Relaxed structures from a DFT study of H on Se's site in free-standing monolayer GaSe

They can include metastable forms and reference structures, such as a clean host or a free molecule. Learned potentials proposed many of the starting structures, and made any amorphous part.

A slab (Ga72HSe71, charge -2, net moment 1 μB), relaxed in r2SCAN+rVV10:
144
Lattice="22.5035 0 0 -11.2517 19.4886 0 0 0 21" pbc="T T F"
Se 3.793 2.106 8.044
Se 1.87 5.451 8.021
Se 18.728 2.146 8.106
Se 0.012 2.233 8.106
Se 7.516 2.152 8.091
Se 11.255 2.156 8.086
Se 14.992 2.157 8.098
Se -1.893 5.432 8.076
Se 5.615 5.41 8.103
Se 9.37 5.424 8.098
Se 13.118 5.427 8.102
Se 16.867 5.425 8.109
Se -3.762 8.672 8.134
Se -0.002 8.659 8.128
Se 3.762 8.667 8.139
Se 7.502 8.683 8.134
Se 11.245 8.693 8.134
Se 14.99 8.689 8.131
Se -1.873 11.903 8.14
Se 1.888 11.905 8.143
Se -3.749 15.146 8.149
Se 0.013 15.142 8.138
Se -5.622 18.387 8.145
Se -1.861 18.385 8.112
Se 1.891 18.39 8.123
Se -5.635 11.926 8.155
Se 5.644 11.93 8.166
Se 9.383 11.951 8.184
Se 13.115 11.952 8.177
Se -7.52 15.189 8.192
Se 3.774 15.156 8.161
Se 7.537 15.201 8.215
Se 11.25 15.216 8.224
Se 5.651 18.405 8.167
Se -9.417 18.468 8.265
Se 9.441 18.479 8.28
Ga 5.598 3.214 9.237
Ga 9.375 3.243 9.242
Ga 13.123 3.246 9.246
Ga 0.01 6.453 9.249
Ga 3.761 0.019 9.34
Ga 15.018 0 9.286
Ga 16.879 3.241 9.257
Ga -1.878 3.26 9.268
Ga 1.954 3.288 9.315
Ga -3.738 6.482 9.272
Ga 3.704 6.46 9.261
Ga 7.48 6.493 9.26
Ga 11.24 6.508 9.261
Ga 14.998 6.506 9.265
Ga -1.871 9.729 9.292
Ga 1.875 9.727 9.29
Ga -5.628 9.753 9.297
Ga 5.621 9.751 9.305
Ga 9.369 9.77 9.305
Ga 13.12 9.774 9.302
Ga -7.501 13.025 9.333
Ga -3.744 12.986 9.307
Ga 0.008 12.977 9.297
Ga 3.755 12.991 9.316
Ga 7.506 13.032 9.348
Ga -5.62 16.246 9.325
Ga -1.867 16.23 9.288
Ga 1.888 16.233 9.296
Ga 5.64 16.257 9.345
Ga -3.745 19.48 9.267
Ga 0.01 19.482 9.259
Ga 18.771 0.025 9.367
Ga 11.25 13.053 9.357
Ga -9.38 16.313 9.395
Ga 9.396 16.326 9.423
Ga 0.017 0.199 9.583
Ga 5.616 3.211 11.669
Ga 9.379 3.24 11.671
Ga 13.104 3.245 11.676
Ga 16.822 3.241 11.685
Ga 20.546 3.171 11.7
Ga 0.012 6.383 11.69
Ga 3.664 6.372 11.697
Ga 18.767 6.448 11.705
Ga 7.474 6.488 11.69
Ga 11.235 6.505 11.692
Ga 14.991 6.506 11.695
Ga -5.619 9.732 11.728
Ga -1.863 9.696 11.722
Ga 1.871 9.695 11.721
Ga 5.602 9.718 11.735
Ga 9.365 9.764 11.736
Ga 13.118 9.769 11.733
Ga -3.733 12.967 11.739
Ga 0.009 12.962 11.729
Ga 3.747 12.975 11.748
Ga -1.86 16.224 11.72
Ga 1.884 16.228 11.728
Ga -3.721 19.476 11.699
Ga 0.013 19.482 11.691
Ga 3.756 19.484 11.719
Ga 18.791 0.01 11.804
Ga 1.731 2.886 11.757
Ga -7.487 13.007 11.765
Ga 7.494 13.023 11.78
Ga 11.248 13.06 11.789
Ga -5.606 16.229 11.758
Ga -9.357 16.326 11.824
Ga 5.634 16.251 11.778
Ga -7.454 19.474 11.784
Ga 9.393 16.392 11.856
Ga 0.267 0.752 12.047
H -0.967 2.156 12.463
Se 7.536 2.162 12.834
Se 11.245 2.164 12.842
Se 1.826 5.245 12.841
Se 5.616 5.385 12.83
Se 9.366 5.408 12.837
Se 13.109 5.415 12.84
Se 16.847 5.415 12.846
Se 3.849 2.154 12.905
Se 14.942 2.173 12.856
Se 18.616 2.202 12.897
Se -1.886 5.362 12.863
Se -3.752 8.627 12.869
Se 0.003 8.584 12.851
Se 3.733 8.588 12.857
Se 7.496 8.646 12.875
Se 11.244 8.661 12.874
Se 14.991 8.663 12.874
Se -5.607 11.887 12.9
Se -1.859 11.868 12.886
Se 1.873 11.868 12.887
Se 5.613 11.885 12.907
Se 9.375 11.917 12.918
Se 13.128 11.92 12.912
Se -7.466 15.145 12.933
Se -3.715 15.13 12.893
Se 0.01 15.134 12.879
Se 3.739 15.141 12.904
Se 7.498 15.172 12.945
Se -5.539 18.386 12.901
Se -1.841 18.396 12.861
Se 1.87 18.401 12.867
Se 5.598 18.416 12.914
Se 11.262 15.203 12.967
Se -9.278 18.434 12.979
Se 9.416 18.534 12.957

A slab (Ga72HSe71, charge +1), relaxed in HSE06:
144
Lattice="22.6561 0 0 -11.328 19.6207 0 0 0 21" pbc="T T F"
Se 0.003 2.179 8.034
Se 3.807 2.156 8.119
Se 18.835 2.175 8.104
Se 1.891 5.438 8.149
Se -1.906 5.493 8.104
Se 16.964 5.467 8.148
Se -9.403 18.517 8.12
Se 7.563 2.172 8.171
Se 11.326 2.177 8.175
Se 15.089 2.18 8.163
Se 5.664 5.446 8.179
Se 9.43 5.451 8.184
Se 13.196 5.456 8.171
Se -3.783 8.734 8.163
Se 0.008 8.722 8.158
Se 3.781 8.703 8.2
Se 7.548 8.72 8.199
Se 11.316 8.728 8.188
Se 15.089 8.735 8.171
Se -5.662 11.995 8.175
Se -1.875 11.985 8.176
Se 1.904 11.982 8.187
Se 5.675 11.985 8.209
Se 9.438 11.995 8.199
Se 13.21 11.999 8.184
Se -3.755 15.248 8.172
Se -7.539 15.257 8.171
Se 0.019 15.25 8.181
Se 3.792 15.252 8.187
Se 7.569 15.266 8.201
Se 11.331 15.263 8.18
Se -5.629 18.511 8.151
Se -1.866 18.519 8.172
Se 1.9 18.523 8.176
Se 5.667 18.523 8.159
Se 9.452 18.535 8.15
Ga -1.883 3.268 9.101
Ga 0.038 0.012 9.214
Ga 1.898 3.232 9.215
Ga 18.879 0 9.284
Ga 5.674 3.26 9.31
Ga 9.442 3.27 9.332
Ga 13.203 3.277 9.324
Ga 16.964 3.29 9.291
Ga 0.001 6.542 9.283
Ga 3.774 6.519 9.335
Ga 7.549 6.539 9.344
Ga 11.313 6.547 9.336
Ga 15.074 6.558 9.317
Ga 18.849 6.556 9.291
Ga -1.882 9.807 9.319
Ga 1.893 9.805 9.337
Ga 13.203 9.821 9.336
Ga 16.98 9.819 9.323
Ga -7.55 13.08 9.332
Ga -3.765 13.073 9.329
Ga 0.014 13.072 9.336
Ga 11.327 13.084 9.345
Ga -9.426 16.347 9.311
Ga -5.641 16.337 9.321
Ga -1.87 16.34 9.331
Ga 1.903 16.343 9.337
Ga 5.671 16.35 9.338
Ga 9.458 16.363 9.336
Ga -7.514 19.6 9.287
Ga -3.753 19.608 9.32
Ga 0.013 19.616 9.33
Ga 3.782 19.618 9.32
Ga 5.664 9.803 9.36
Ga 9.434 9.814 9.352
Ga 3.784 13.076 9.351
Ga 7.559 13.084 9.36
Ga 20.406 3.479 11.531
Ga 18.906 0.019 11.735
Ga 0.157 0.091 11.667
Ga 1.886 3.088 11.668
Ga -0.003 6.508 11.734
Ga -7.491 19.587 11.746
Ga 15.124 -0.001 11.776
Ga 5.665 3.258 11.769
Ga 9.436 3.269 11.789
Ga 13.2 3.28 11.781
Ga 16.932 3.309 11.754
Ga 3.741 6.462 11.794
Ga 7.54 6.535 11.802
Ga 11.309 6.547 11.794
Ga 15.065 6.563 11.774
Ga 18.817 6.574 11.754
Ga -1.877 9.794 11.776
Ga 1.888 9.787 11.793
Ga 5.655 9.788 11.817
Ga 9.431 9.816 11.81
Ga 13.201 9.824 11.793
Ga 16.976 9.82 11.78
Ga -7.553 13.085 11.789
Ga -3.763 13.068 11.786
Ga 0.015 13.067 11.793
Ga 3.785 13.075 11.807
Ga 7.567 13.1 11.818
Ga 11.327 13.094 11.802
Ga -5.638 16.334 11.777
Ga -1.868 16.339 11.787
Ga 1.908 16.345 11.793
Ga -9.429 16.356 11.769
Ga 5.684 16.363 11.794
Ga 9.49 16.42 11.795
Ga -3.749 19.607 11.777
Ga 0.018 19.616 11.786
H 0.566 1.855 12.113
Se 3.755 2.138 12.908
Se 7.541 2.166 12.933
Se 11.328 2.177 12.942
Se 15.106 2.186 12.93
Se 18.895 2.215 12.897
Se 1.794 5.262 12.874
Se -1.91 5.42 12.896
Se 5.643 5.417 12.948
Se 13.203 5.455 12.941
Se 16.964 5.467 12.927
Se -3.78 8.716 12.93
Se -0.002 8.662 12.927
Se 3.748 8.654 12.946
Se 15.094 8.73 12.941
Se -5.661 11.992 12.941
Se -1.876 11.966 12.939
Se -3.758 15.247 12.94
Se 0.019 15.25 12.945
Se -7.545 15.278 12.933
Se 7.595 15.319 12.947
Se 11.347 15.296 12.948
Se -5.635 18.514 12.933
Se -1.867 18.523 12.94
Se 1.916 18.534 12.939
Se -9.414 18.571 12.908
Se 5.713 18.562 12.928
Se 9.556 18.706 12.874
Se 9.428 5.443 12.951
Se 7.546 8.709 12.966
Se 11.323 8.724 12.954
Se 1.896 11.966 12.952
Se 5.671 11.987 12.962
Se 9.447 12.002 12.966
Se 13.216 12.005 12.951
Se 3.801 15.266 12.953

A slab (Ga72HSe71, net moment 1 μB), relaxed in HSE06:
144
Lattice="22.6561 0 0 -11.328 19.6207 0 0 0 21" pbc="T T F"
Se 0.001 2.103 8.032
Se 1.871 5.474 8.149
Se -9.433 18.485 8.109
Se 9.433 18.485 8.111
Se 3.761 2.167 8.162
Se 7.534 2.185 8.207
Se 11.329 2.185 8.217
Se 15.125 2.184 8.208
Se 18.898 2.167 8.169
Se 5.653 5.442 8.19
Se 9.436 5.438 8.207
Se 13.222 5.438 8.209
Se 17.006 5.441 8.193
Se -1.869 5.471 8.153
Se -3.768 8.719 8.185
Se 0 8.75 8.171
Se 3.769 8.721 8.183
Se 7.546 8.702 8.193
Se 11.329 8.697 8.197
Se 15.112 8.701 8.194
Se -5.656 11.978 8.181
Se -1.889 12.007 8.182
Se 1.888 12.008 8.181
Se 5.657 11.979 8.18
Se 9.435 11.962 8.177
Se 13.221 11.961 8.177
Se -7.542 15.234 8.163
Se 7.542 15.234 8.163
Se 11.328 15.221 8.151
Se -3.776 15.267 8.183
Se 0 15.275 8.188
Se 3.775 15.267 8.184
Se -5.665 18.528 8.167
Se -1.89 18.542 8.191
Se 1.89 18.542 8.192
Se 5.666 18.528 8.169
Ga -1.811 3.245 9.215
Ga 1.815 3.247 9.208
Ga 5.627 3.262 9.345
Ga 17.03 3.261 9.349
Ga -3.76 6.535 9.331
Ga 3.762 6.538 9.328
Ga 0.001 6.573 9.324
Ga -5.658 9.803 9.34
Ga -1.888 9.829 9.333
Ga 1.888 9.829 9.332
Ga 5.66 9.804 9.339
Ga 9.438 9.79 9.343
Ga 13.22 9.789 9.343
Ga -3.78 13.088 9.336
Ga 0 13.095 9.338
Ga 3.78 13.088 9.335
Ga 7.55 13.063 9.327
Ga 11.328 13.052 9.321
Ga 15.106 13.063 9.327
Ga 9.44 16.323 9.296
Ga 13.215 16.324 9.295
Ga -5.673 16.351 9.325
Ga -1.891 16.361 9.341
Ga 1.891 16.361 9.341
Ga 5.673 16.35 9.326
Ga 11.329 19.55 9.284
Ga -7.58 19.591 9.301
Ga -3.789 19.616 9.342
Ga 3.789 19.616 9.344
Ga 7.58 19.59 9.304
Ga 11.328 -0.001 9.354
Ga 9.428 3.262 9.365
Ga 13.231 3.262 9.366
Ga 7.542 6.526 9.351
Ga 11.329 6.523 9.359
Ga 15.117 6.525 9.353
Ga -1.593 3.361 11.684
Ga 1.604 3.37 11.678
Ga 11.323 19.601 11.744
Ga 3.706 0.002 11.755
Ga 7.521 0.004 11.797
Ga 11.328 0.002 11.81
Ga 15.135 0.003 11.799
Ga 18.948 0 11.759
Ga 5.542 3.264 11.801
Ga 9.407 3.261 11.822
Ga 13.251 3.261 11.823
Ga 17.116 3.262 11.804
Ga -3.754 6.541 11.788
Ga 3.757 6.545 11.786
Ga 7.534 6.522 11.808
Ga 11.329 6.521 11.815
Ga 15.125 6.521 11.809
Ga 0.001 6.613 11.786
Ga -5.658 9.807 11.796
Ga -1.891 9.842 11.789
Ga 1.892 9.843 11.788
Ga 5.659 9.808 11.795
Ga 9.436 9.79 11.799
Ga 13.221 9.79 11.799
Ga -3.786 13.1 11.792
Ga 0 13.103 11.794
Ga 3.785 13.099 11.792
Ga 7.552 13.067 11.783
Ga 11.328 13.053 11.777
Ga 15.103 13.069 11.783
Ga 9.447 16.325 11.753
Ga 13.206 16.329 11.753
Ga -5.688 16.367 11.782
Ga -1.896 16.368 11.797
Ga 1.895 16.368 11.798
Ga 5.687 16.366 11.783
H -0.022 1.483 12.333
Se 3.527 2.207 12.849
Se 7.471 2.183 12.945
Se 15.186 2.182 12.948
Se 19.131 2.205 12.852
Se -1.842 5.471 12.939
Se 1.848 5.476 12.938
Se -3.761 8.724 12.944
Se 3.763 8.726 12.943
Se 0.001 8.774 12.948
Se -5.663 11.99 12.944
Se -1.894 12.018 12.945
Se 1.893 12.018 12.945
Se 5.663 11.989 12.944
Se 9.438 11.975 12.939
Se 13.218 11.975 12.939
Se 7.562 15.249 12.927
Se 11.328 15.235 12.914
Se -7.565 15.252 12.925
Se -3.795 15.283 12.94
Se -0.001 15.282 12.947
Se 3.793 15.282 12.941
Se -9.468 18.497 12.908
Se 9.464 18.49 12.91
Se -5.717 18.557 12.927
Se 5.715 18.555 12.93
Se 11.328 2.181 12.96
Se 5.623 5.442 12.951
Se 9.426 5.443 12.967
Se 13.231 5.442 12.968
Se 17.035 5.44 12.954
Se 7.54 8.708 12.952
Se 11.329 8.707 12.956
Se 15.117 8.707 12.953
Se -1.906 18.546 12.953
Se 1.905 18.545 12.954

A slab (Ga72HSe71, net moment 1 μB), relaxed in HSE06:
144
Lattice="22.6561 0 0 -11.328 19.6207 0 0 0 21" pbc="T T F"
Se -0.056 2.217 8.036
Se 3.782 2.164 8.138
Se 18.821 2.169 8.076
Se -1.908 5.505 8.076
Se 16.968 5.464 8.143
Se -9.424 18.538 8.144
Se 7.55 2.175 8.166
Se 11.316 2.179 8.167
Se 15.078 2.182 8.158
Se 1.876 5.434 8.172
Se 5.652 5.45 8.184
Se 9.423 5.455 8.182
Se 13.193 5.459 8.166
Se -3.791 8.741 8.159
Se 0.003 8.721 8.17
Se 3.771 8.701 8.209
Se 7.54 8.724 8.202
Se 11.309 8.732 8.187
Se 15.086 8.737 8.167
Se -5.67 12.002 8.17
Se -1.88 11.987 8.176
Se 1.898 11.983 8.19
Se 5.669 11.989 8.217
Se 9.432 12.001 8.204
Se 13.203 12.005 8.184
Se -7.551 15.267 8.169
Se -3.762 15.252 8.169
Se 0.014 15.252 8.181
Se 3.787 15.255 8.19
Se 7.566 15.276 8.211
Se 11.322 15.274 8.187
Se -5.642 18.518 8.153
Se -1.874 18.522 8.168
Se 1.894 18.525 8.176
Se 5.664 18.528 8.171
Se 9.448 18.552 8.177
Ga 0.017 0.082 9.23
Ga 1.834 3.219 9.23
Ga 20.688 3.315 9.229
Ga 11.336 -0.001 9.324
Ga 15.107 0.007 9.322
Ga 18.87 0.034 9.304
Ga 5.657 3.261 9.312
Ga 9.433 3.269 9.324
Ga 13.201 3.276 9.318
Ga 16.98 3.276 9.287
Ga -0.032 6.53 9.301
Ga 3.754 6.512 9.347
Ga 7.539 6.539 9.343
Ga 11.314 6.547 9.331
Ga 18.869 6.546 9.288
Ga 15.087 6.55 9.31
Ga -1.892 9.803 9.322
Ga 1.879 9.803 9.344
Ga 13.204 9.821 9.332
Ga 16.98 9.82 9.319
Ga -7.555 13.089 9.327
Ga -3.771 13.074 9.325
Ga 0.006 13.072 9.336
Ga 11.323 13.095 9.345
Ga -5.65 16.344 9.316
Ga -1.876 16.343 9.325
Ga 1.897 16.348 9.336
Ga -9.437 16.365 9.316
Ga 5.665 16.361 9.345
Ga -7.529 19.61 9.301
Ga -3.763 19.613 9.314
Ga 5.653 9.803 9.364
Ga 9.428 9.818 9.352
Ga 3.775 13.081 9.354
Ga 7.553 13.095 9.365
Ga 9.453 16.386 9.35
Ga 0.166 0.137 11.685
Ga 1.87 3.056 11.685
Ga -1.853 3.235 11.71
Ga 16.99 3.283 11.745
Ga 18.871 6.529 11.746
Ga 11.345 -0.001 11.78
Ga 15.123 0.014 11.779
Ga 18.903 0.068 11.761
Ga 5.67 3.255 11.768
Ga 9.438 3.267 11.78
Ga 13.207 3.276 11.773
Ga 3.719 6.447 11.805
Ga -0.046 6.479 11.758
Ga 7.533 6.534 11.8
Ga 11.314 6.546 11.787
Ga 15.087 6.55 11.765
Ga -1.89 9.784 11.779
Ga 1.873 9.783 11.798
Ga 5.643 9.786 11.821
Ga 9.428 9.819 11.809
Ga 13.205 9.821 11.788
Ga 16.984 9.814 11.775
Ga -7.551 13.086 11.783
Ga -3.766 13.065 11.781
Ga 0.008 13.065 11.793
Ga 3.776 13.079 11.81
Ga 7.562 13.111 11.822
Ga 11.324 13.103 11.802
Ga -5.641 16.335 11.772
Ga -1.871 16.34 11.782
Ga 1.904 16.349 11.793
Ga -9.426 16.36 11.772
Ga 5.678 16.375 11.799
Ga 9.49 16.449 11.808
Ga -7.496 19.591 11.76
Ga -3.751 19.609 11.771
H 0.744 1.766 12.215
Se 3.788 2.141 12.916
Se 7.552 2.166 12.927
Se 11.325 2.18 12.933
Se 15.098 2.196 12.917
Se 18.869 2.225 12.908
Se 1.789 5.25 12.88
Se -1.928 5.422 12.902
Se 5.644 5.417 12.946
Se 9.428 5.445 12.94
Se 13.206 5.456 12.928
Se 16.976 5.459 12.901
Se -3.791 8.713 12.917
Se -0.008 8.665 12.925
Se 3.74 8.652 12.948
Se 11.32 8.725 12.947
Se 15.094 8.726 12.929
Se -5.665 11.993 12.934
Se -1.882 11.968 12.935
Se 13.215 12.005 12.942
Se -3.76 15.246 12.932
Se -7.542 15.272 12.929
Se 0.013 15.252 12.94
Se 7.591 15.326 12.95
Se 11.346 15.297 12.949
Se -5.628 18.51 12.929
Se -1.868 18.523 12.931
Se 1.908 18.535 12.934
Se -9.406 18.553 12.914
Se 5.703 18.562 12.927
Se 9.56 18.72 12.883
Se 7.543 8.711 12.963
Se 1.889 11.969 12.953
Se 5.665 11.989 12.96
Se 9.443 12.005 12.964
Se 3.793 15.268 12.953

A slab (Ga72HSe71, net moment 1 μB), relaxed in HSE06:
144
Lattice="22.6561 0 0 -11.328 19.6207 0 0 0 21" pbc="T T F"
Se 0.004 2.103 8.036
Se 1.873 5.475 8.15
Se 11.332 15.224 8.15
Se -9.428 18.486 8.108
Se 9.436 18.486 8.108
Se 3.764 2.168 8.165
Se 7.536 2.186 8.205
Se 11.332 2.187 8.214
Se 15.127 2.186 8.205
Se 18.9 2.168 8.166
Se 5.655 5.443 8.188
Se 9.438 5.439 8.205
Se 13.225 5.44 8.205
Se 17.008 5.443 8.189
Se -1.866 5.475 8.15
Se -3.765 8.721 8.182
Se 0.003 8.749 8.169
Se 3.772 8.721 8.182
Se 7.549 8.703 8.189
Se 11.332 8.699 8.192
Se 15.115 8.703 8.19
Se -5.653 11.98 8.177
Se -1.885 12.008 8.178
Se 1.892 12.008 8.178
Se 5.66 11.98 8.176
Se 9.439 11.964 8.173
Se 13.225 11.964 8.173
Se -7.538 15.237 8.162
Se 7.546 15.237 8.161
Se -3.772 15.269 8.18
Se 0.004 15.277 8.185
Se 3.779 15.269 8.18
Se -5.662 18.53 8.166
Se -1.887 18.543 8.189
Se 1.894 18.544 8.189
Se 5.669 18.53 8.166
Ga -1.81 3.248 9.212
Ga 1.818 3.248 9.211
Ga 5.631 3.264 9.344
Ga 17.032 3.264 9.345
Ga -3.758 6.537 9.329
Ga 3.765 6.537 9.328
Ga 7.544 6.528 9.348
Ga 15.119 6.528 9.348
Ga 0.004 6.573 9.325
Ga -5.656 9.805 9.336
Ga -1.884 9.83 9.33
Ga 1.891 9.83 9.329
Ga 5.663 9.805 9.335
Ga 9.44 9.792 9.338
Ga 13.223 9.792 9.338
Ga -3.776 13.09 9.332
Ga 0.004 13.097 9.334
Ga 3.783 13.09 9.331
Ga 7.554 13.064 9.323
Ga 11.332 13.054 9.318
Ga 15.11 13.064 9.324
Ga 9.444 16.326 9.295
Ga 13.219 16.326 9.295
Ga -5.669 16.352 9.324
Ga -1.888 16.362 9.338
Ga 1.895 16.362 9.338
Ga 5.676 16.352 9.324
Ga 11.332 19.546 9.283
Ga -7.576 19.591 9.302
Ga -3.786 19.618 9.341
Ga 3.793 19.619 9.341
Ga 7.583 19.591 9.302
Ga 11.332 0.001 9.352
Ga 9.43 3.263 9.363
Ga 13.233 3.263 9.363
Ga 11.332 6.525 9.355
Ga -1.593 3.368 11.681
Ga 1.601 3.368 11.68
Ga 11.332 19.604 11.744
Ga 3.711 0.003 11.756
Ga 7.525 0.005 11.796
Ga 11.332 0.004 11.807
Ga 15.138 0.005 11.796
Ga 18.953 0.003 11.757
Ga 5.546 3.265 11.8
Ga 9.409 3.263 11.82
Ga 13.254 3.263 11.82
Ga 17.117 3.265 11.801
Ga -3.753 6.545 11.786
Ga 3.76 6.545 11.785
Ga 7.536 6.524 11.805
Ga 11.332 6.524 11.811
Ga 15.127 6.524 11.805
Ga 0.004 6.615 11.786
Ga -5.656 9.81 11.792
Ga -1.888 9.845 11.786
Ga 1.895 9.845 11.785
Ga 5.663 9.81 11.791
Ga 9.439 9.792 11.794
Ga 13.224 9.793 11.795
Ga -3.782 13.101 11.788
Ga 0.004 13.105 11.79
Ga 3.789 13.101 11.788
Ga 7.557 13.07 11.779
Ga 11.332 13.055 11.773
Ga 15.107 13.07 11.78
Ga 9.452 16.331 11.752
Ga 13.212 16.331 11.752
Ga -5.683 16.369 11.781
Ga -1.892 16.369 11.795
Ga 1.9 16.369 11.795
Ga 5.69 16.368 11.781
H 0.005 1.48 12.342
Se 3.532 2.21 12.847
Se 19.131 2.21 12.847
Se 7.475 2.185 12.945
Se 15.188 2.185 12.945
Se -1.842 5.476 12.938
Se 1.849 5.476 12.937
Se -3.759 8.728 12.94
Se 3.766 8.728 12.939
Se 7.543 8.71 12.948
Se 15.12 8.71 12.949
Se 0.004 8.777 12.947
Se -5.66 11.992 12.941
Se -1.89 12.02 12.942
Se 1.897 12.02 12.942
Se 5.667 11.992 12.94
Se 9.442 11.976 12.936
Se 13.221 11.976 12.936
Se 11.332 15.236 12.911
Se -7.559 15.252 12.923
Se -3.79 15.284 12.938
Se 0.004 15.283 12.944
Se 3.797 15.284 12.938
Se 7.567 15.252 12.923
Se -9.461 18.494 12.909
Se 9.469 18.494 12.91
Se -5.712 18.558 12.927
Se 5.719 18.558 12.927
Se 11.331 2.184 12.958
Se 5.626 5.443 12.951
Se 9.429 5.445 12.964
Se 13.234 5.445 12.964
Se 17.037 5.443 12.951
Se 11.331 8.709 12.952
Se -1.902 18.547 12.951
Se 1.909 18.547 12.951

A slab (Ga72HSe71, charge -1), relaxed in HSE06:
144
Lattice="22.6561 0 0 -11.328 19.6207 0 0 0 21" pbc="T T F"
Se 18.874 2.137 8.104
Se 0.062 2.211 8.065
Se 3.81 2.198 8.115
Se 7.579 2.177 8.123
Se 11.341 2.169 8.13
Se 15.104 2.161 8.135
Se -1.861 5.407 8.149
Se 1.927 5.461 8.111
Se 5.703 5.466 8.113
Se 9.477 5.457 8.131
Se 3.793 8.735 8.125
Se 7.582 8.739 8.131
Se 1.87 11.969 8.149
Se 5.666 11.996 8.13
Se 3.746 15.236 8.134
Se 7.541 15.26 8.134
Se -1.909 18.516 8.15
Se 1.858 18.508 8.135
Se 5.627 18.503 8.126
Se 9.408 18.538 8.107
Se 13.248 5.448 8.151
Se 17.022 5.432 8.165
Se -3.767 8.68 8.198
Se -0.001 8.695 8.155
Se 11.359 8.732 8.156
Se 15.127 8.716 8.182
Se -5.672 11.98 8.2
Se -1.905 11.966 8.168
Se 9.46 12.009 8.151
Se 13.229 12.003 8.181
Se -3.8 15.248 8.167
Se -0.029 15.237 8.153
Se -7.578 15.281 8.199
Se 11.332 15.287 8.165
Se -5.68 18.533 8.152
Se -9.461 18.569 8.153
Ga 3.76 0.036 9.3
Ga 7.533 0.004 9.295
Ga 22.617 0.061 9.318
Ga 17.021 3.229 9.284
Ga 20.802 3.2 9.309
Ga 1.922 3.284 9.309
Ga 5.689 3.281 9.267
Ga 9.459 3.27 9.278
Ga 13.229 3.257 9.289
Ga -3.72 6.477 9.335
Ga 0.029 6.497 9.299
Ga 3.802 6.545 9.265
Ga 11.36 6.543 9.296
Ga 15.142 6.522 9.317
Ga 7.582 6.552 9.274
Ga -5.641 9.791 9.347
Ga -1.876 9.782 9.326
Ga 1.888 9.783 9.296
Ga 5.679 9.817 9.279
Ga 9.464 9.827 9.296
Ga 13.241 9.819 9.325
Ga -7.552 13.102 9.346
Ga -3.778 13.073 9.332
Ga -0.016 13.057 9.308
Ga 3.763 13.06 9.289
Ga 7.552 13.088 9.288
Ga 11.337 13.113 9.316
Ga -1.91 16.338 9.308
Ga 1.864 16.33 9.292
Ga 5.639 16.332 9.281
Ga -9.463 16.423 9.336
Ga -5.677 16.366 9.325
Ga 9.424 16.385 9.284
Ga -0.018 19.611 9.289
Ga 3.753 19.598 9.281
Ga 7.525 19.598 9.287
Ga 20.953 2.707 11.749
Ga 17.009 3.215 11.74
Ga 5.72 3.293 11.72
Ga 9.467 3.272 11.733
Ga 13.225 3.254 11.743
Ga 3.828 6.564 11.719
Ga 7.592 6.558 11.729
Ga 5.684 9.821 11.734
Ga 3.756 13.048 11.745
Ga 7.547 13.086 11.743
Ga 1.855 16.325 11.748
Ga 5.622 16.314 11.737
Ga 9.406 16.383 11.74
Ga -0.032 19.611 11.745
Ga 3.729 19.593 11.737
Ga 7.514 0.01 11.753
Ga 3.705 0.073 11.758
Ga 22.268 0.44 11.758
Ga 1.969 3.303 11.78
Ga -3.648 6.36 11.793
Ga 0.033 6.431 11.757
Ga 11.365 6.543 11.752
Ga 15.155 6.515 11.773
Ga -5.624 9.765 11.803
Ga -1.873 9.759 11.78
Ga 1.883 9.763 11.754
Ga 9.467 9.831 11.751
Ga 13.244 9.82 11.781
Ga -0.019 13.05 11.765
Ga -7.566 13.129 11.802
Ga -3.781 13.071 11.788
Ga 11.338 13.128 11.772
Ga -1.919 16.339 11.765
Ga -5.696 16.38 11.779
Ga -9.529 16.545 11.793
Ga 7.461 19.56 11.757
H 0.798 2.618 12.562
Se -1.749 5.133 12.838
Se -9.64 18.803 12.842
Se 15.09 2.149 12.89
Se 18.822 2.095 12.916
Se 3.883 2.234 12.903
Se 7.591 2.195 12.891
Se 11.335 2.172 12.896
Se 13.243 5.435 12.903
Se 17.03 5.388 12.914
Se 1.992 5.499 12.901
Se 5.718 5.475 12.875
Se 9.472 5.455 12.887
Se -3.728 8.611 12.917
Se 0.008 8.647 12.904
Se 3.813 8.734 12.89
Se 7.578 8.736 12.888
Se 11.346 8.725 12.91
Se 15.122 8.698 12.935
Se -5.669 11.982 12.933
Se -1.896 11.956 12.927
Se 1.874 11.953 12.901
Se 5.665 11.99 12.895
Se 9.446 12.012 12.902
Se 13.211 12.007 12.934
Se -0.028 15.238 12.908
Se 3.738 15.224 12.896
Se -7.618 15.349 12.916
Se -3.805 15.261 12.927
Se 7.523 15.253 12.889
Se 11.299 15.315 12.914
Se -1.923 18.528 12.9
Se 1.843 18.507 12.897
Se 5.576 18.474 12.901
Se 9.343 18.512 12.917
Se -5.717 18.565 12.905
